Relaxed crystal structures

ScMn2Al (I4/mmm), relaxed in r2SCAN:
{"group": "I4/mmm", "cell": {"a": 4.312, "c": 6.988}, "sites": [["Sc", "2a", 0, 0, 0], ["Mn", "4d", 0, 0.5, 0.25], ["Al", "2b", 0, 0, 0.5]]}

Cm2AgAl (Fm-3m), relaxed in r2SCAN:
{"group": "Fm-3m", "cell": {"a": 7.35}, "sites": [["Al", "4a", 0, 0, 0], ["Ag", "4b", 0.5, 0.5, 0.5], ["Cm", "8c", 0.25, 0.25, 0.25]]}

CmCoAl (Imma), relaxed in r2SCAN:
{"group": "Imma", "cell": {"a": 5.574, "b": 5.391, "c": 7.102}, "sites": [["Co", "4a", 0, 0, 0], ["Al", "4d", 0.25, 0.25, 0.75], ["Cm", "4e", 0, 0.25, 0.3604]]}

TiVRuAl (F-43m), relaxed in r2SCAN:
{"group": "F-43m", "cell": {"a": 6.142}, "sites": [["Al", "4a", 0, 0, 0], ["Ti", "4b", 0.5, 0.5, 0.5], ["Ru", "4c", 0.25, 0.25, 0.25], ["V", "4d", 0.75, 0.75, 0.75]]}

TiMoMnAl (F-43m), relaxed in r2SCAN:
{"group": "F-43m", "cell": {"a": 6.214}, "sites": [["Al", "4a", 0, 0, 0], ["Ti", "4b", 0.5, 0.5, 0.5], ["Mo", "4c", 0.25, 0.25, 0.25], ["Mn", "4d", 0.75, 0.75, 0.75]]}

TiVOsAl (F-43m), relaxed in r2SCAN:
{"group": "F-43m", "cell": {"a": 6.147}, "sites": [["Al", "4a", 0, 0, 0], ["Ti", "4b", 0.5, 0.5, 0.5], ["Os", "4c", 0.25, 0.25, 0.25], ["V", "4d", 0.75, 0.75, 0.75]]}

HfVOsAl (F-43m), relaxed in r2SCAN:
{"group": "F-43m", "cell": {"a": 6.32}, "sites": [["Al", "4a", 0, 0, 0], ["Hf", "4b", 0.5, 0.5, 0.5], ["Os", "4c", 0.25, 0.25, 0.25], ["V", "4d", 0.75, 0.75, 0.75]]}
